Relaxed structures from a DFT study of O at the coincidence interface of Rh(111) with Ti-terminated TiN(111)

They can include metastable forms and reference structures, such as a clean host or a free molecule. Learned potentials proposed many of the starting structures, and made any amorphous part.

A periodic cell (N39ORh96Ti52), relaxed in r2SCAN with the first 42 atoms held:
188
Lattice="10.7495 0 0 -5.3747 9.3093 0 5.3747 -3.1031 22.6404" pbc="T T T"
N -0.007 6.211 18.443
N 8.236 -2.382 18.465
N 11.131 -1.672 18.489
N 14.062 -0.972 18.465
N 6.213 -0.243 18.474
N 9.096 0.505 18.489
N 11.999 1.18 18.489
N 4.157 1.887 18.52
N 7.029 2.67 18.52
N 9.928 3.368 18.465
N 2.043 4.051 18.474
N 4.915 4.766 18.52
N 7.847 5.515 18.474
Ti 10.742 0.004 19.644
Ti 12.8 -2.107 19.669
Ti 4.987 -1.451 19.657
Ti 7.885 -0.723 19.669
Ti 2.906 0.68 19.663
Ti 5.868 1.402 19.665
Ti 8.7 2.19 19.663
Ti 11.541 2.843 19.669
Ti 3.639 3.527 19.665
Ti 6.594 4.395 19.665
Ti 9.505 5.058 19.657
Ti 1.61 5.716 19.657
Ti 4.495 6.453 19.663
Rh 3.951 -0.752 21.787
Rh 6.628 -0.761 21.791
Rh 9.431 -0.79 21.755
Rh 12.085 -0.733 21.755
Rh 8.003 1.464 21.804
Rh 10.709 1.537 21.755
Rh 2.626 1.647 21.804
Rh 9.418 3.81 21.787
Rh 1.387 3.95 21.791
Rh 8.087 6.134 21.791
Rh -0.007 6.211 21.763
Rh 5.473 6.212 21.804
Rh 2.733 6.264 21.787
Rh 5.28 1.582 21.918
Rh 6.732 3.795 21.918
Rh 4.089 3.946 21.918
Rh -0.017 1.549 1.416
Rh 8.075 1.542 1.404
Rh 2.675 1.566 1.405
Rh 5.4 1.561 1.401
Rh -1.379 3.883 1.439
Rh 1.309 3.864 1.427
Rh 4.028 3.871 1.401
Rh 6.714 3.906 1.401
Rh 2.719 6.184 1.435
Rh 5.396 6.232 1.404
Rh -2.682 6.262 1.434
Rh 1.391 8.522 1.432
Rh 4.061 8.529 1.417
Rh -4.021 8.571 1.417
Rh -1.321 8.583 1.44
Rh 0.006 6.218 1.471
Rh 1.355 0.797 3.606
Rh 4.048 0.803 3.608
Rh 6.735 0.786 3.601
Rh 9.418 0.781 3.606
Rh 0.003 3.112 3.604
Rh 2.699 3.117 3.602
Rh 5.386 3.118 3.596
Rh 8.062 3.113 3.602
Rh -1.338 5.449 3.613
Rh 1.367 5.436 3.594
Rh 4.056 5.438 3.602
Rh 6.732 5.451 3.604
Rh -2.671 7.79 3.613
Rh 0.023 7.777 3.615
Rh 2.718 7.758 3.607
Rh 5.399 7.774 3.606
Rh 2.708 0.017 5.801
Rh 5.407 0.019 5.782
Rh 8.1 0.018 5.783
Rh 10.772 0.016 5.805
Rh 1.362 2.331 5.792
Rh 4.051 2.337 5.792
Rh 6.742 2.351 5.778
Rh 9.431 2.351 5.782
Rh 0.027 4.672 5.765
Rh 2.71 4.655 5.787
Rh 5.383 4.673 5.787
Rh 8.073 4.687 5.778
Rh -1.324 7.009 5.782
Rh 1.381 6.995 5.781
Rh 4.057 6.995 5.796
Rh 6.73 7.009 5.801
Rh 6.784 -0.757 7.947
Rh 9.405 3.928 7.941
Rh 0.033 6.229 7.92
Rh 9.444 -0.774 8.003
Rh 4.09 -0.739 7.973
Rh 12.126 -0.743 8.008
Rh 2.725 1.56 8
Rh 5.42 1.573 7.962
Rh 8.089 1.584 7.957
Rh 10.761 1.569 7.998
Rh 1.357 3.862 7.951
Rh 4.063 3.863 7.995
Rh 6.722 3.917 7.95
Rh 2.721 6.182 7.962
Rh 5.392 6.213 8
Rh 8.071 6.26 7.969
Rh 6.817 0.685 10.138
Rh 8.189 3.252 10.073
Rh 1.334 5.403 10.112
Rh -1.301 5.564 10.15
Rh 0.125 7.752 10.149
Rh -0.029 3.143 10.232
Rh 5.333 3.157 10.191
Rh 1.344 0.817 10.306
Rh 4.132 0.774 10.271
Rh 9.442 0.77 10.302
Rh 2.657 3.079 10.269
Rh 4.012 5.399 10.265
Rh 6.745 5.546 10.271
Rh 2.776 7.681 10.261
Rh 5.437 7.803 10.312
Rh -2.611 7.866 10.267
O 6.948 2.595 11.565
Ti 4.855 -1.408 12.398
Ti 7.812 -0.68 12.406
Ti 10.732 -0.002 12.421
Ti 2.84 0.725 12.398
Ti 5.682 1.401 12.409
Ti 8.708 2.118 12.374
Ti 0.856 2.853 12.403
Ti 3.733 3.603 12.413
Ti 6.57 4.315 12.4
Ti 9.504 4.934 12.403
Ti 1.702 5.786 12.395
Ti 4.555 6.477 12.395
Ti 7.398 7.138 12.409
N 0.434 4.547 13.537
N 1.192 7.422 13.545
N 9.474 -1.17 13.576
N 12.379 -0.495 13.582
N 4.495 0.226 13.614
N 7.411 0.973 13.604
N 10.345 1.674 13.58
N 2.489 2.388 13.601
N 5.351 3.099 13.622
N 8.243 3.806 13.586
N 3.303 5.268 13.584
N 6.165 5.969 13.613
N -1.687 6.647 13.554
Ti -0.017 6.204 14.748
Ti 11.134 -1.676 14.8
Ti 3.283 -0.96 14.786
Ti 6.175 -0.248 14.79
Ti 9.09 0.49 14.804
Ti 11.978 1.19 14.796
Ti 4.112 1.897 14.803
Ti 7.01 2.632 14.808
Ti 9.928 3.344 14.782
Ti 2.058 4.066 14.774
Ti 4.926 4.783 14.803
Ti 7.832 5.49 14.789
Ti 2.871 6.938 14.775
N 12.792 -2.155 16.034
N 4.944 -1.437 16.021
N 7.837 -0.702 16.026
N 10.737 0.006 16.036
N 2.884 0.706 16.043
N 5.775 1.435 16.047
N 8.677 2.161 16.035
N 11.575 2.868 16.029
N 3.708 3.579 16.045
N 6.596 4.302 16.047
N 9.499 5.014 16.015
N 1.639 5.735 16.016
N 4.52 6.45 16.039
Ti 6.6 -1.9 17.276
Ti 9.488 -1.183 17.265
Ti 12.391 -0.486 17.269
Ti 4.548 0.237 17.291
Ti 7.442 0.97 17.287
Ti 10.334 1.684 17.267
Ti 2.474 2.379 17.284
Ti 5.367 3.108 17.317
Ti 8.262 3.832 17.286
Ti 0.411 4.541 17.275
Ti 3.288 5.251 17.289
Ti 6.178 5.972 17.289
Ti 9.083 6.679 17.274

A periodic cell (N39ORh96Ti52), relaxed in r2SCAN with the first 42 atoms held:
188
Lattice="10.7495 0 0 -5.3747 9.3093 0 5.3747 -3.1031 22.6404" pbc="T T T"
N -0.007 6.211 18.443
N 8.236 -2.382 18.465
N 11.131 -1.672 18.489
N 14.062 -0.972 18.465
N 6.213 -0.243 18.474
N 9.096 0.505 18.489
N 11.999 1.18 18.489
N 4.157 1.887 18.52
N 7.029 2.67 18.52
N 9.928 3.368 18.465
N 2.043 4.051 18.474
N 4.915 4.766 18.52
N 7.847 5.515 18.474
Ti 10.742 0.004 19.644
Ti 12.8 -2.107 19.669
Ti 4.987 -1.451 19.657
Ti 7.885 -0.723 19.669
Ti 2.906 0.68 19.663
Ti 5.868 1.402 19.665
Ti 8.7 2.19 19.663
Ti 11.541 2.843 19.669
Ti 3.639 3.527 19.665
Ti 6.594 4.395 19.665
Ti 9.505 5.058 19.657
Ti 1.61 5.716 19.657
Ti 4.495 6.453 19.663
Rh 3.951 -0.752 21.787
Rh 6.628 -0.761 21.791
Rh 9.431 -0.79 21.755
Rh 12.085 -0.733 21.755
Rh 8.003 1.464 21.804
Rh 10.709 1.537 21.755
Rh 2.626 1.647 21.804
Rh 9.418 3.81 21.787
Rh 1.387 3.95 21.791
Rh 8.087 6.134 21.791
Rh -0.007 6.211 21.763
Rh 5.473 6.212 21.804
Rh 2.733 6.264 21.787
Rh 5.28 1.582 21.918
Rh 6.732 3.795 21.918
Rh 4.089 3.946 21.918
Rh -0.001 1.536 1.414
Rh 8.091 1.529 1.404
Rh 2.693 1.555 1.4
Rh 5.418 1.551 1.4
Rh -1.362 3.868 1.44
Rh 1.325 3.854 1.431
Rh 4.044 3.859 1.398
Rh 6.733 3.891 1.398
Rh -2.662 6.249 1.429
Rh 2.734 6.171 1.434
Rh 5.414 6.217 1.392
Rh 1.407 8.511 1.43
Rh 4.077 8.517 1.405
Rh -4.001 8.559 1.406
Rh -1.301 8.572 1.438
Rh 0.022 6.207 1.474
Rh 1.385 0.769 3.593
Rh 4.078 0.783 3.606
Rh 6.763 0.768 3.605
Rh 9.444 0.757 3.599
Rh 0.024 3.087 3.602
Rh 2.729 3.094 3.596
Rh 5.416 3.097 3.598
Rh 8.086 3.091 3.605
Rh -1.315 5.429 3.611
Rh 1.392 5.416 3.606
Rh 4.091 5.416 3.593
Rh 6.758 5.43 3.594
Rh 2.75 7.743 3.601
Rh 5.433 7.75 3.565
Rh -2.642 7.771 3.605
Rh 0.052 7.762 3.616
Rh 2.749 -0.011 5.794
Rh 5.448 -0.001 5.794
Rh 8.135 -0.005 5.792
Rh 10.811 -0.022 5.782
Rh 1.398 2.29 5.764
Rh 4.091 2.31 5.792
Rh 6.774 2.323 5.796
Rh 9.455 2.311 5.778
Rh 0.051 4.639 5.753
Rh 2.757 4.634 5.763
Rh 5.429 4.645 5.792
Rh 8.099 4.655 5.775
Rh -1.29 6.987 5.77
Rh 1.426 6.98 5.763
Rh 4.113 6.978 5.767
Rh 6.773 6.98 5.792
Rh 1.411 3.82 7.888
Rh 9.443 3.882 7.926
Rh 0.082 6.206 7.88
Rh 2.792 6.164 7.921
Rh 4.145 -0.768 7.98
Rh 6.828 -0.776 7.967
Rh 9.487 -0.802 7.993
Rh 12.177 -0.777 7.999
Rh 2.777 1.521 7.983
Rh 5.463 1.547 7.991
Rh 10.792 1.523 7.97
Rh 8.118 1.558 7.998
Rh 4.106 3.834 7.983
Rh 6.77 3.876 7.983
Rh 5.452 6.181 7.995
Rh 8.129 6.228 7.96
Rh 1.513 5.423 9.932
Rh 0.049 2.989 10.03
Rh -1.292 5.509 10.029
Rh 2.749 3.035 10.235
Rh 0.189 7.707 10.18
Rh 4.197 0.738 10.274
Rh 9.491 0.719 10.299
Rh 1.403 0.765 10.303
Rh 6.875 0.759 10.27
Rh 5.465 3.082 10.292
Rh 8.143 3.172 10.27
Rh 4.127 5.365 10.258
Rh 6.831 5.485 10.278
Rh 2.848 7.653 10.257
Rh -2.552 7.818 10.271
Rh 5.502 7.751 10.31
O 0.344 4.574 11.436
Ti 4.849 -1.382 12.405
Ti 7.794 -0.683 12.384
Ti 10.714 0.01 12.41
Ti 2.833 0.742 12.382
Ti 5.732 1.457 12.402
Ti 8.649 2.109 12.399
Ti 0.843 2.914 12.427
Ti 3.73 3.614 12.405
Ti 6.582 4.274 12.402
Ti 9.463 4.963 12.448
Ti 1.614 5.758 12.415
Ti 4.529 6.48 12.399
Ti 7.38 7.151 12.409
N 9.462 -1.166 13.566
N 12.369 -0.48 13.57
N 4.503 0.26 13.591
N 7.402 0.977 13.594
N 10.333 1.692 13.568
N 2.472 2.4 13.592
N 5.345 3.109 13.611
N 8.231 3.807 13.604
N 3.268 5.278 13.574
N 6.152 5.96 13.588
N -1.701 6.663 13.559
N 1.183 7.421 13.558
N 0.391 4.547 13.747
Ti 11.125 -1.666 14.796
Ti 3.271 -0.951 14.778
Ti 6.172 -0.221 14.775
Ti 9.071 0.493 14.787
Ti 11.973 1.199 14.785
Ti 4.115 1.912 14.784
Ti 6.996 2.637 14.789
Ti 9.888 3.332 14.813
Ti 2.061 4.065 14.808
Ti 4.925 4.782 14.786
Ti 7.812 5.491 14.789
Ti -0.038 6.231 14.795
Ti 2.86 6.943 14.774
N 12.787 -2.147 16.03
N 4.938 -1.421 16.028
N 7.832 -0.7 16.028
N 10.73 0.007 16.031
N 2.878 0.716 16.037
N 5.768 1.441 16.045
N 8.663 2.159 16.045
N 11.567 2.863 16.039
N 6.586 4.303 16.049
N 9.48 5.02 16.035
N 1.639 5.744 16.032
N 4.517 6.453 16.034
N 3.704 3.583 16.051
Ti 6.599 -1.895 17.282
Ti 9.486 -1.181 17.269
Ti 12.387 -0.486 17.268
Ti 4.544 0.235 17.287
Ti 7.444 0.973 17.285
Ti 10.336 1.677 17.275
Ti 2.473 2.374 17.292
Ti 5.36 3.11 17.314
Ti 8.255 3.836 17.296
Ti 0.409 4.542 17.284
Ti 3.287 5.258 17.292
Ti 6.173 5.978 17.288
Ti 9.075 6.684 17.282

A periodic cell (N39ORh95Ti52), relaxed in r2SCAN with the first 42 atoms held:
187
Lattice="10.7495 0 0 -5.3747 9.3093 0 5.3747 -3.1031 22.6404" pbc="T T T"
N -0.007 6.211 18.443
N 8.236 -2.382 18.465
N 11.131 -1.672 18.489
N 14.062 -0.972 18.465
N 6.213 -0.243 18.474
N 9.096 0.505 18.489
N 11.999 1.18 18.489
N 4.157 1.887 18.52
N 7.029 2.67 18.52
N 9.928 3.368 18.465
N 2.043 4.051 18.474
N 4.915 4.766 18.52
N 7.847 5.515 18.474
Ti 10.742 0.004 19.644
Ti 12.8 -2.107 19.669
Ti 4.987 -1.451 19.657
Ti 7.885 -0.723 19.669
Ti 2.906 0.68 19.663
Ti 5.868 1.402 19.665
Ti 8.7 2.19 19.663
Ti 11.541 2.843 19.669
Ti 3.639 3.527 19.665
Ti 6.594 4.395 19.665
Ti 9.505 5.058 19.657
Ti 1.61 5.716 19.657
Ti 4.495 6.453 19.663
Rh 3.951 -0.752 21.787
Rh 6.628 -0.761 21.791
Rh 9.431 -0.79 21.755
Rh 12.085 -0.733 21.755
Rh 8.003 1.464 21.804
Rh 10.709 1.537 21.755
Rh 2.626 1.647 21.804
Rh 9.418 3.81 21.787
Rh 1.387 3.95 21.791
Rh 8.087 6.134 21.791
Rh -0.007 6.211 21.763
Rh 5.473 6.212 21.804
Rh 2.733 6.264 21.787
Rh 5.28 1.582 21.918
Rh 6.732 3.795 21.918
Rh 4.089 3.946 21.918
Rh 8.044 1.548 1.409
Rh -0.047 1.554 1.424
Rh 2.643 1.57 1.415
Rh 5.371 1.565 1.407
Rh -1.409 3.889 1.445
Rh 1.281 3.869 1.443
Rh 3.998 3.876 1.411
Rh 6.686 3.91 1.407
Rh 2.689 6.187 1.449
Rh 5.364 6.235 1.411
Rh -2.712 6.265 1.439
Rh 1.36 8.524 1.439
Rh 4.028 8.532 1.424
Rh -4.055 8.573 1.427
Rh -1.354 8.587 1.447
Rh -0.023 6.218 1.483
Rh 1.302 0.802 3.622
Rh 4.004 0.809 3.616
Rh 6.687 0.796 3.611
Rh 9.365 0.79 3.612
Rh -0.051 3.117 3.62
Rh 2.651 3.125 3.625
Rh 5.34 3.126 3.61
Rh 8.013 3.119 3.617
Rh 1.309 5.441 3.63
Rh 4.005 5.441 3.617
Rh -1.391 5.453 3.629
Rh 6.682 5.455 3.614
Rh -2.722 7.796 3.618
Rh -0.029 7.786 3.624
Rh 2.663 7.767 3.623
Rh 5.343 7.777 3.617
Rh 2.647 0.037 5.805
Rh 5.348 0.04 5.8
Rh 8.031 0.03 5.807
Rh 10.7 0.026 5.811
Rh 1.296 2.344 5.808
Rh 3.992 2.357 5.813
Rh 6.681 2.362 5.811
Rh 9.358 2.353 5.809
Rh -0.056 4.672 5.799
Rh 2.639 4.673 5.813
Rh 5.318 4.685 5.811
Rh 8.002 4.691 5.804
Rh -1.395 7.023 5.794
Rh 1.301 7.008 5.797
Rh 3.975 7.01 5.811
Rh 6.659 7.021 5.802
Rh -0.065 6.242 7.947
Rh 9.348 -0.766 8.037
Rh 4.016 -0.712 7.971
Rh 6.697 -0.74 7.979
Rh 12.056 -0.72 7.998
Rh 2.661 1.591 8.011
Rh 5.345 1.606 7.997
Rh 8.002 1.585 8.02
Rh 10.68 1.577 8.006
Rh 1.278 3.873 7.969
Rh 3.972 3.924 8.03
Rh 6.64 3.933 8.001
Rh 9.307 3.928 7.989
Rh 2.604 6.235 8.011
Rh 5.287 6.25 8.001
Rh 7.968 6.271 7.968
Rh 0.04 7.746 10.116
Rh 1.089 5.321 10.157
Rh 3.845 5.441 10.207
Rh -1.481 5.55 10.158
Rh 6.767 0.746 10.258
Rh 1.265 0.83 10.301
Rh 4.078 0.798 10.261
Rh 9.352 0.761 10.263
Rh 2.566 3.082 10.277
Rh 10.558 3.091 10.279
Rh 5.304 3.158 10.303
Rh 7.95 3.196 10.278
Rh 6.59 5.531 10.281
Rh 5.413 7.839 10.278
Rh -2.679 7.894 10.251
O 2.98 6.969 11.402
Ti 7.825 -0.691 12.209
Ti 4.895 -1.408 12.391
Ti 10.751 -0.009 12.413
Ti 2.858 0.724 12.388
Ti 5.755 1.453 12.395
Ti 8.691 2.108 12.383
Ti 0.871 2.861 12.404
Ti 3.76 3.588 12.401
Ti 6.621 4.253 12.411
Ti 9.549 4.92 12.394
Ti 1.735 5.773 12.366
Ti 4.62 6.457 12.405
Ti 7.432 7.11 12.396
N -1.648 6.641 13.541
N 1.228 7.414 13.519
N 9.504 -1.184 13.566
N 12.404 -0.509 13.565
N 4.535 0.241 13.57
N 7.442 0.949 13.554
N 10.357 1.669 13.564
N 2.508 2.382 13.592
N 5.382 3.097 13.614
N 8.283 3.796 13.584
N 0.449 4.526 13.564
N 3.335 5.258 13.587
N 6.22 5.937 13.614
Ti 6.211 -0.232 14.747
Ti 0.004 6.194 14.749
Ti 11.176 -1.685 14.798
Ti 3.309 -0.967 14.772
Ti 9.093 0.481 14.774
Ti 12.001 1.179 14.79
Ti 4.145 1.896 14.782
Ti 7.035 2.623 14.782
Ti 9.938 3.328 14.779
Ti 2.078 4.052 14.78
Ti 4.97 4.761 14.796
Ti 7.86 5.475 14.773
Ti 2.899 6.941 14.776
N 12.816 -2.158 16.027
N 4.964 -1.434 16.006
N 7.85 -0.707 16.014
N 10.746 -0.003 16.022
N 2.9 0.704 16.032
N 5.792 1.431 16.038
N 8.686 2.148 16.029
N 11.588 2.86 16.026
N 3.724 3.575 16.044
N 6.616 4.292 16.047
N 9.519 5.009 16.016
N 1.654 5.733 16.012
N 4.538 6.445 16.032
Ti 6.605 -1.901 17.267
Ti 9.495 -1.185 17.261
Ti 12.399 -0.488 17.267
Ti 4.554 0.232 17.282
Ti 7.449 0.963 17.274
Ti 10.342 1.677 17.265
Ti 2.481 2.375 17.282
Ti 5.371 3.104 17.313
Ti 8.268 3.831 17.284
Ti 0.419 4.541 17.274
Ti 3.292 5.252 17.286
Ti 6.183 5.974 17.285
Ti 9.09 6.679 17.271

A slab (N39ORh96Ti52, net moment 9.3 μB), relaxed in r2SCAN with the first 42 atoms held:
188
Lattice="10.7495 0 0 -5.3747 9.3093 0 0 0 33.36" pbc="T T F"
N -0.822 3.368 12.535
N 2.042 4.051 12.544
N -2.903 5.515 12.544
N -0.008 6.21 12.513
N 2.861 6.926 12.535
N -2.062 8.337 12.535
N 0.837 9.066 12.544
N 9.095 0.505 12.559
N 1.25 1.18 12.559
N 4.157 1.887 12.59
N 7.029 2.67 12.59
N 4.915 4.766 12.59
N 5.756 7.637 12.559
Ti 10.742 0.004 13.714
Ti 2.906 0.68 13.732
Ti 5.868 1.401 13.734
Ti 8.7 2.19 13.732
Ti 0.792 2.842 13.739
Ti 3.639 3.526 13.734
Ti 6.594 4.394 13.734
Ti -1.244 5.057 13.727
Ti 1.609 5.716 13.727
Ti 4.495 6.453 13.732
Ti -3.324 7.202 13.739
Ti -0.388 7.858 13.727
Ti 2.509 8.586 13.739
Rh -0.04 1.537 15.825
Rh -0.008 6.21 15.833
Rh 4.056 8.519 15.825
Rh -4.039 8.576 15.825
Rh 8.003 1.464 15.874
Rh 2.625 1.646 15.874
Rh -1.332 3.81 15.857
Rh 1.386 3.95 15.861
Rh -2.662 6.133 15.861
Rh 5.472 6.212 15.874
Rh 2.733 6.264 15.857
Rh 1.253 8.548 15.861
Rh -1.425 8.557 15.857
Rh 5.28 1.582 15.988
Rh 6.731 3.795 15.988
Rh 4.089 3.945 15.988
O -0.008 6.21 5.376
Ti -1.203 5.06 6.431
Ti 1.586 5.752 6.431
Ti -0.407 7.821 6.431
Ti 10.741 0.005 6.5
Ti 2.899 0.7 6.514
Ti 5.777 1.414 6.514
Ti 8.684 2.175 6.514
Ti 0.826 2.847 6.525
Ti 3.694 3.599 6.514
Ti 6.628 4.31 6.514
Ti 4.515 6.448 6.514
Ti -3.338 7.17 6.525
Ti 2.487 8.614 6.525
N 4.539 0.248 7.633
N 7.435 0.967 7.636
N -0.422 1.675 7.641
N 2.479 2.387 7.636
N 5.367 3.108 7.62
N 8.257 3.82 7.634
N 0.407 4.537 7.625
N 3.304 5.254 7.633
N 6.187 5.969 7.636
N -1.664 6.688 7.626
N 1.234 7.407 7.626
N 4.128 8.12 7.641
N -3.729 8.837 7.641
Ti 9.088 0.487 8.847
Ti 1.237 1.196 8.847
Ti -0.848 3.351 8.844
Ti 2.068 4.066 8.842
Ti -2.903 5.485 8.843
Ti -0.008 6.21 8.832
Ti 2.889 6.912 8.844
Ti 5.776 7.64 8.847
Ti -2.064 8.368 8.844
Ti 0.811 9.081 8.843
Ti 4.128 1.922 8.851
Ti 7.013 2.627 8.851
Ti 4.96 4.774 8.851
N 10.742 0.004 10.1
N 2.891 0.715 10.099
N 5.783 1.44 10.107
N 8.676 2.159 10.099
N 0.824 2.87 10.093
N 3.715 3.581 10.107
N 6.603 4.302 10.107
N -1.248 5.017 10.088
N 1.645 5.733 10.089
N 4.533 6.448 10.099
N -3.317 7.16 10.093
N -0.421 7.881 10.089
N 2.469 8.601 10.093
Ti -0.41 1.682 11.343
Ti 0.413 4.54 11.347
Ti -1.665 6.682 11.348
Ti 1.229 7.41 11.347
Ti 4.115 8.127 11.343
Ti -3.729 8.823 11.343
Ti 4.552 0.238 11.358
Ti 7.447 0.969 11.359
Ti 2.475 2.375 11.359
Ti 5.367 3.107 11.385
Ti 8.26 3.837 11.358
Ti 3.288 5.248 11.358
Ti 6.178 5.978 11.359
Rh 1.329 0.796 18.114
Rh 6.672 0.759 18.148
Rh 9.39 0.765 18.114
Rh 0.009 3.123 18.119
Rh 2.682 3.153 18.148
Rh -1.328 5.418 18.137
Rh 6.751 5.411 18.149
Rh 1.34 5.462 18.137
Rh -2.689 7.741 18.119
Rh -0.032 7.752 18.137
Rh 2.659 7.769 18.119
Rh 5.386 7.762 18.114
Rh 3.984 0.775 18.155
Rh 5.368 3.108 18.191
Rh 8.081 3.075 18.154
Rh 4.04 5.473 18.155
Rh 2.666 0 20.321
Rh 5.35 0.003 20.332
Rh 8.053 0.007 20.318
Rh 10.743 0.005 20.309
Rh -1.338 2.321 20.32
Rh 1.341 2.333 20.318
Rh 4.016 2.336 20.34
Rh 6.713 2.323 20.34
Rh 8.067 4.644 20.332
Rh 0.004 4.656 20.323
Rh 2.689 4.676 20.331
Rh 5.376 4.664 20.341
Rh -1.357 6.979 20.323
Rh 1.335 6.997 20.323
Rh 4.029 7.002 20.32
Rh 6.712 6.983 20.319
Rh -0.002 1.554 22.526
Rh 2.679 1.553 22.529
Rh 5.369 1.554 22.532
Rh 8.063 1.553 22.529
Rh -1.343 3.881 22.524
Rh 1.34 3.884 22.523
Rh 4.026 3.886 22.532
Rh 6.717 3.883 22.532
Rh -2.691 6.21 22.524
Rh -0.004 6.211 22.52
Rh 2.683 6.215 22.524
Rh 5.371 6.216 22.529
Rh -4.038 8.537 22.526
Rh -1.352 8.536 22.524
Rh 1.339 8.538 22.523
Rh 4.028 8.541 22.526
Rh 1.336 0.779 24.71
Rh 4.023 0.779 24.706
Rh 6.712 0.78 24.705
Rh 9.401 0.78 24.71
Rh -0.004 3.107 24.705
Rh 2.68 3.108 24.706
Rh 5.369 3.108 24.707
Rh 8.058 3.106 24.706
Rh -1.349 5.433 24.703
Rh 1.338 5.436 24.703
Rh 4.025 5.437 24.706
Rh 6.712 5.436 24.706
Rh -2.695 7.761 24.706
Rh -0.008 7.762 24.703
Rh 2.68 7.764 24.705
Rh 5.368 7.764 24.71
Rh -0.002 0.005 26.864
Rh 2.686 0.003 26.862
Rh 5.372 0.004 26.859
Rh 8.059 0.006 26.862
Rh -1.344 2.333 26.862
Rh 1.344 2.332 26.862
Rh 4.03 2.331 26.861
Rh 6.717 2.332 26.861
Rh -2.689 4.659 26.859
Rh -0.001 4.659 26.858
Rh 2.685 4.66 26.859
Rh 5.372 4.659 26.861
Rh -1.346 6.985 26.858
Rh 1.341 6.987 26.858
Rh 4.028 6.987 26.862
Rh 6.715 6.985 26.861
